Relaxed structures: CdTe/Zn0.3125Cd0.0625Mg0.625Te on CdTe(001)

Each layer is strained to the substrate's lattice, and an alloy is one quasirandom cell.

Bulk Zn0.3125Cd0.0625Mg0.625Te, strained in its (001) plane (1 Cd, 10 Mg, 16 Te and 5 Zn atoms), relaxed in r2SCAN+rVV10:
32
Lattice="9.232 0 0 0 9.232 0 0 0 12.1746" pbc="T T T"
Zn 0.002 0.031 0.8
Cd 4.617 0.031 0.789
Mg 0 4.566 0.811
Zn 4.616 4.58 0.84
Te 2.21 0.078 2.297
Te 7.025 0.079 2.296
Te 2.393 4.519 2.318
Te 6.838 4.52 2.318
Zn 2.329 2.28 3.79
Zn 6.904 2.28 3.79
Mg 2.315 6.927 3.775
Mg 6.917 6.928 3.775
Te 4.616 2.214 5.244
Te 0 2.323 5.182
Te 0 6.947 5.301
Te 4.616 7.028 5.345
Zn 4.611 0.034 6.805
Mg -0.001 0.052 6.83
Mg 0 4.611 6.783
Mg 4.617 4.61 6.78
Te 2.401 0.005 8.315
Te 6.827 0.005 8.313
Te 2.3 4.614 8.35
Te 6.933 4.614 8.35
Mg 2.311 2.303 9.904
Mg 6.921 2.302 9.903
Mg 2.314 6.926 9.921
Mg 6.918 6.927 9.921
Te 0 2.216 11.453
Te 4.616 2.426 11.453
Te 4.616 6.805 11.518
Te 0 7.003 11.523

A superlattice of the two layers (26 Cd, 13 Mg, 48 Te and 9 Zn atoms), relaxed in r2SCAN:
96
Lattice="9.232 0 0 0 9.232 0 0 0 37.8459" pbc="T T T"
Cd 0 0.044 0.783
Cd 4.616 0.04 0.805
Cd 0 4.576 0.818
Cd 4.616 4.574 0.781
Te 2.303 0.022 2.435
Te 6.93 0.022 2.435
Te 2.318 4.6 2.438
Te 6.914 4.6 2.438
Cd 2.309 2.311 4.096
Cd 6.923 2.311 4.096
Cd 2.309 6.928 4.058
Cd 6.923 6.928 4.058
Te 0 2.312 5.731
Te 4.616 2.31 5.731
Te 0 6.925 5.704
Te 4.616 6.927 5.705
Cd 0 4.626 7.362
Cd 4.616 4.626 7.36
Cd 0 9.228 7.357
Cd 4.616 9.228 7.357
Te 2.309 0.002 8.998
Te 6.923 0.002 8.998
Te 2.308 4.618 9.002
Te 6.924 4.618 9.002
Cd 2.31 2.308 10.645
Cd 6.922 2.308 10.645
Cd 2.31 6.928 10.64
Cd 6.922 6.928 10.639
Te 0 2.299 12.287
Te 4.616 2.312 12.294
Te 0 6.936 12.275
Te 4.616 6.922 12.281
Cd 0 4.624 13.902
Cd 4.616 4.624 13.939
Cd 0 9.227 13.943
Cd 4.616 9.225 13.925
Te 2.289 4.634 15.561
Te 6.943 4.634 15.561
Te 2.318 9.212 15.579
Te 6.915 9.213 15.579
Cd 2.297 2.313 17.18
Cd 6.936 2.313 17.18
Cd 2.295 6.917 17.248
Cd 6.938 6.917 17.248
Te 0 2.23 18.835
Te 4.616 2.426 18.793
Te 4.616 6.797 18.883
Te 0 7.001 18.931
Cd 4.618 0.032 20.309
Zn 0.003 0.044 20.358
Mg 0 4.572 20.364
Zn 4.616 4.567 20.374
Te 2.218 0.077 21.842
Te 7.018 0.077 21.841
Te 2.397 4.523 21.86
Te 6.834 4.523 21.86
Zn 2.329 2.282 23.337
Zn 6.903 2.282 23.337
Mg 2.324 6.928 23.325
Mg 6.907 6.929 23.325
Te 0 2.317 24.736
Te 4.615 2.217 24.799
Te -0.001 6.921 24.843
Te 4.615 7.01 24.903
Zn 4.609 0.027 26.351
Mg 9.229 0.031 26.358
Mg 0 4.594 26.351
Mg 4.616 4.596 26.352
Te 2.392 0.004 27.856
Te 6.832 0.004 27.854
Te 2.3 4.617 27.916
Te 6.932 4.617 27.917
Mg 2.319 2.293 29.451
Mg 6.912 2.292 29.45
Mg 2.319 6.941 29.477
Mg 6.913 6.942 29.476
Te 0 2.213 31
Te 4.616 2.412 31.011
Te 4.616 6.816 31.072
Te 0 7.021 31.065
Zn 0.003 0.036 32.548
Cd 4.618 0.028 32.549
Mg 0 4.582 32.508
Zn 4.616 4.581 32.56
Te 2.375 4.533 34.021
Te 6.858 4.533 34.022
Te 2.204 0.074 34.062
Te 7.031 0.074 34.061
Zn 2.307 2.31 35.516
Zn 6.928 2.309 35.516
Mg 2.305 6.908 35.525
Mg 6.928 6.908 35.525
Te 0.001 2.33 36.938
Te 4.617 2.294 36.923
Te 0 6.908 37.068
Te 4.617 6.932 37.054
